Relaxed structures: Pm-3m LaAlO3(110) on P21/c Ba2TiO4(10-1)

4 cells of LaAlO3(110) on 1 of Ba2TiO4(10-1), with [001] along [010]; the film is strained by +1.4% and −1.7% in the plane and +0.1% along its normal. The learned potential PET-MAD placed the film on the substrate, for up to three pairs of terminations. DFT then relaxed up to 6 Å on each side of the interface, with the rest of the substrate held and the rest of the film rigid, and the same atoms of each slab alone.

The interface (28 Al, 24 Ba, 28 La, 132 O and 12 Ti atoms), relaxed in r2SCAN+rVV10:
224
Lattice="7.6536 0 0 0 10.497 0 0 0 50.4" pbc="T T F"
O 0.936 0.413 6.797
O 4.827 2.398 6.914
Ba 2.191 2.599 7.275
O 3.703 9.778 7.518
Ba 6.048 0.283 7.741
O 5.271 5.269 7.923
Ti 5.717 3.523 7.999
O 7.555 3.457 7.955
Ti 1.97 10.087 8.011
Ba 3.798 7.308 8.209
Ba 0.019 6.218 8.445
O 1.312 8.497 8.584
O 1.928 0.828 9.377
O 2.398 5.77 9.638
O 5.297 2.916 9.667
O 5.892 7.609 9.704
O 6.219 10.436 10.55
Ba 0.02 2.288 10.839
O 7.563 5.057 10.864
Ba 4.984 5.149 11.011
Ti 5.535 8.811 11.018
Ba 3.81 1.307 11.221
Ti 1.672 5.25 11.207
Ba 1.205 8.904 11.207
O 3.757 8.923 11.223
O 2.439 3.667 11.654
O 2.032 6.476 12.504
O 1.341 0.73 12.638
O 6.312 8.313 12.603
O 5.622 2.567 12.736
O 5.209 5.358 13.677
O 3.91 0.063 13.934
Ba 6.448 0.152 14.04
Ba 3.83 7.769 13.996
Ti 5.966 3.741 14.08
Ti 2.139 0.236 14.202
Ba 2.622 3.825 14.243
O 0.083 3.913 14.349
Ba 0.004 6.705 14.287
O 1.383 9.116 14.606
O 1.795 1.409 15.547
O 5.168 3.247 15.645
O 2.486 6.16 15.68
O 5.859 7.997 15.778
O 6.271 0.291 16.719
Ba 7.65 2.702 17.038
O 7.57 5.494 16.977
Ba 5.032 5.582 17.082
Ti 5.514 9.171 17.123
Ti 1.687 5.666 17.245
Ba 3.823 1.638 17.329
Ba 1.205 9.255 17.285
O 3.744 9.344 17.391
O 2.444 4.049 17.648
O 2.032 6.84 18.589
O 1.341 1.093 18.722
O 6.312 8.677 18.687
O 5.622 2.931 18.821
O 3.927 0.372 20.006
O 5.12 5.592 19.995
Ba 3.821 8.052 20.083
Ti 2.144 0.518 20.237
Ti 6.067 4.02 20.186
O 0.164 4.43 20.184
Ba 6.405 0.561 20.334
Ba 2.613 3.925 20.292
Ba 7.638 7.08 20.315
O 1.426 9.368 20.414
O 1.738 1.531 21.692
O 5.609 3.157 21.717
O 1.926 7.08 22.189
O 5.548 8.249 22.172
O 2.885 4.527 22.783
O 6.661 0.215 23.104
Ba 5.253 5.767 23.053
Ba 1.479 9.401 23.145
Ti 1.732 5.763 23.425
Ba 0.025 2.622 23.479
O 0.027 5.21 23.513
Ba 3.829 2.283 23.618
Ti 5.457 9.449 23.551
O 3.847 10.213 23.844
O 5.682 3.266 25.11
O 2.065 6.278 25.153
O 1.846 3.418 25.298
O 5.801 8.862 25.265
O 5.522 5.996 25.471
O 1.759 9.094 25.573
La 7.528 4.933 26.258
O 7.593 1.924 26.423
O 3.752 2.019 26.49
La 3.728 4.864 26.536
Al 5.692 2.282 26.609
O 7.587 7.338 26.646
Al 5.658 7.416 26.585
Al 1.846 7.484 26.57
La 3.729 9.951 26.578
Al 1.816 2.26 26.662
O 3.753 7.539 26.747
La 7.582 9.952 26.747
O 1.863 0.746 27.747
O 5.656 0.888 27.829
O 5.733 3.559 27.842
O 1.863 5.995 27.792
O 5.724 8.78 27.904
O 1.795 3.364 28.039
O 5.641 6.198 28.04
O 1.765 8.614 28.097
O 3.75 4.742 29.215
Al 1.823 4.794 29.229
Al 5.675 4.815 29.242
La 7.564 7.368 29.247
O 3.752 10.04 29.23
La 3.75 2.173 29.265
La 7.567 2.209 29.283
O 7.58 4.814 29.299
La 3.753 7.401 29.258
Al 1.842 10.03 29.272
Al 5.656 10.05 29.251
O 7.575 10.116 29.278
O 1.859 0.937 30.505
O 5.667 3.447 30.545
O 1.862 6.163 30.529
O 5.639 0.86 30.573
O 1.834 3.538 30.641
O 5.637 6.059 30.648
O 5.67 8.723 30.575
O 1.835 8.824 30.684
Al 1.836 2.173 31.925
O 3.749 2.173 31.925
Al 5.663 2.173 31.925
O 7.576 2.173 31.925
La 3.749 4.797 31.925
La 7.576 4.797 31.925
Al 1.836 7.421 31.925
O 3.749 7.421 31.925
Al 5.663 7.421 31.925
O 7.576 7.421 31.925
La 3.749 10.045 31.925
La 7.576 10.045 31.925
O 1.836 0.861 33.261
O 5.663 0.861 33.261
O 1.836 3.485 33.261
O 5.663 3.485 33.261
O 1.836 6.109 33.261
O 5.663 6.109 33.261
O 1.836 8.733 33.261
O 5.663 8.733 33.261
La 3.749 2.173 34.596
La 7.576 2.173 34.596
Al 1.836 4.797 34.596
O 3.749 4.797 34.596
Al 5.663 4.797 34.596
O 7.576 4.797 34.596
La 3.749 7.421 34.596
La 7.576 7.421 34.596
Al 1.836 10.045 34.596
O 3.749 10.045 34.596
Al 5.663 10.045 34.596
O 7.576 10.045 34.596
O 1.836 0.861 35.931
O 5.663 0.861 35.931
O 1.836 3.485 35.931
O 5.663 3.485 35.931
O 1.836 6.109 35.931
O 5.663 6.109 35.931
O 1.836 8.733 35.931
O 5.663 8.733 35.931
Al 1.836 2.173 37.266
O 3.749 2.173 37.266
Al 5.663 2.173 37.266
O 7.576 2.173 37.266
La 3.749 4.797 37.266
La 7.576 4.797 37.266
Al 1.836 7.421 37.266
O 3.749 7.421 37.266
Al 5.663 7.421 37.266
O 7.576 7.421 37.266
La 3.749 10.045 37.266
La 7.576 10.045 37.266
O 1.837 3.558 38.52
O 5.664 3.558 38.52
O 1.837 8.807 38.52
O 5.664 8.807 38.52
O 1.837 0.92 38.661
O 5.664 0.92 38.661
O 1.837 6.168 38.661
O 5.664 6.168 38.661
La 3.747 2.148 39.91
La 7.574 2.148 39.91
Al 1.837 4.798 39.941
O 3.75 4.812 39.936
Al 5.664 4.798 39.941
O 7.577 4.812 39.936
La 3.747 7.396 39.91
La 7.574 7.396 39.91
Al 1.837 10.047 39.941
Al 5.664 10.047 39.941
O 3.75 10.061 39.936
O 7.577 10.061 39.936
O 1.838 3.355 41.077
O 5.665 3.355 41.077
O 1.838 8.603 41.077
O 5.665 8.603 41.077
O 1.837 0.769 41.435
O 5.664 0.769 41.435
O 1.837 6.017 41.435
O 5.664 6.017 41.435
Al 1.837 2.3 42.529
Al 5.664 2.3 42.529
Al 1.837 7.549 42.529
Al 5.664 7.549 42.529
O 3.75 2.034 42.688
O 7.576 2.034 42.688
La 3.749 4.706 42.671
La 7.576 4.706 42.671
O 3.75 7.283 42.688
O 7.576 7.283 42.688
La 3.749 9.955 42.671
La 7.576 9.955 42.671
O 1.835 3.772 43.622
O 5.662 3.772 43.622
O 1.835 9.021 43.622
O 5.662 9.021 43.622

The strained slab of Pm-3m LaAlO3(110) alone (28 Al, 28 La and 84 O atoms), relaxed in r2SCAN+rVV10:
140
Lattice="7.6536 0 0 0 10.497 0 0 0 32" pbc="T T F"
O 1.834 3.762 6.97
O 5.661 3.762 6.97
O 1.834 9.01 6.97
O 5.661 9.01 6.97
O 3.748 2.038 7.912
O 7.574 2.037 7.912
La 3.748 4.725 7.893
La 7.575 4.725 7.894
O 3.748 7.286 7.912
O 7.574 7.286 7.912
La 3.748 9.973 7.894
La 7.575 9.973 7.894
Al 1.834 2.305 8.062
Al 5.661 2.306 8.062
Al 1.834 7.554 8.062
Al 5.661 7.554 8.062
O 1.834 0.761 9.134
O 5.661 0.761 9.135
O 1.834 6.009 9.134
O 5.661 6.01 9.135
O 1.833 3.346 9.516
O 5.662 3.347 9.516
O 1.834 8.595 9.517
O 5.661 8.595 9.516
Al 1.834 4.797 10.645
O 3.748 4.815 10.642
Al 5.661 4.797 10.645
O 7.574 4.816 10.642
Al 1.834 10.046 10.645
Al 5.661 10.046 10.645
O 3.748 10.064 10.642
O 7.575 10.064 10.642
La 3.748 2.151 10.675
La 7.574 2.151 10.675
La 3.747 7.399 10.675
La 7.574 7.399 10.675
O 1.834 0.927 11.918
O 5.661 0.927 11.919
O 1.834 6.176 11.918
O 5.66 6.175 11.919
O 1.834 3.564 12.073
O 5.661 3.563 12.073
O 1.834 8.812 12.073
O 5.661 8.812 12.073
Al 1.834 2.173 13.33
O 3.748 2.173 13.33
Al 5.661 2.173 13.33
O 7.574 2.173 13.33
La 3.748 4.797 13.33
La 7.574 4.797 13.33
Al 1.834 7.421 13.33
O 3.748 7.421 13.33
Al 5.661 7.421 13.33
O 7.574 7.421 13.33
La 3.748 10.046 13.33
La 7.574 10.046 13.33
O 1.834 0.861 14.665
O 5.661 0.861 14.665
O 1.834 3.485 14.665
O 5.661 3.485 14.665
O 1.834 6.109 14.665
O 5.661 6.109 14.665
O 1.834 8.733 14.665
O 5.661 8.733 14.665
La 3.748 2.173 16.001
La 7.574 2.173 16.001
Al 1.834 4.797 16.001
O 3.748 4.797 16.001
Al 5.661 4.797 16.001
O 7.574 4.797 16.001
La 3.748 7.421 16.001
La 7.574 7.421 16.001
Al 1.834 10.046 16.001
O 3.748 10.046 16.001
Al 5.661 10.046 16.001
O 7.574 10.046 16.001
O 1.834 0.861 17.336
O 5.661 0.861 17.336
O 1.834 3.485 17.336
O 5.661 3.485 17.336
O 1.834 6.109 17.336
O 5.661 6.109 17.336
O 1.834 8.733 17.336
O 5.661 8.733 17.336
Al 1.834 2.173 18.671
O 3.748 2.173 18.671
Al 5.661 2.173 18.671
O 7.574 2.173 18.671
La 3.748 4.797 18.671
La 7.574 4.797 18.671
Al 1.834 7.421 18.671
O 3.748 7.421 18.671
Al 5.661 7.421 18.671
O 7.574 7.421 18.671
La 3.748 10.046 18.671
La 7.574 10.046 18.671
O 1.835 3.558 19.925
O 5.662 3.558 19.925
O 1.835 8.807 19.925
O 5.662 8.807 19.925
O 1.836 0.92 20.067
O 5.663 0.92 20.067
O 1.836 6.168 20.067
O 5.663 6.168 20.067
La 3.745 2.148 21.315
La 7.572 2.148 21.315
Al 1.835 4.798 21.346
O 3.748 4.812 21.341
Al 5.662 4.798 21.346
O 7.575 4.812 21.341
La 3.745 7.397 21.315
La 7.572 7.397 21.315
Al 1.835 10.047 21.346
Al 5.662 10.047 21.346
O 3.748 10.061 21.341
O 7.575 10.061 21.341
O 1.836 3.355 22.482
O 5.663 3.355 22.482
O 1.836 8.604 22.482
O 5.663 8.604 22.482
O 1.835 0.769 22.84
O 5.662 0.769 22.84
O 1.835 6.018 22.84
O 5.662 6.018 22.84
Al 1.835 2.3 23.934
Al 5.662 2.3 23.934
Al 1.835 7.549 23.934
Al 5.662 7.549 23.934
O 3.748 2.034 24.093
O 7.575 2.034 24.093
La 3.747 4.707 24.076
La 7.574 4.707 24.076
O 3.748 7.283 24.093
O 7.575 7.283 24.093
La 3.747 9.955 24.076
La 7.574 9.955 24.076
O 1.833 3.773 25.027
O 5.66 3.773 25.027
O 1.833 9.021 25.027
O 5.66 9.021 25.027
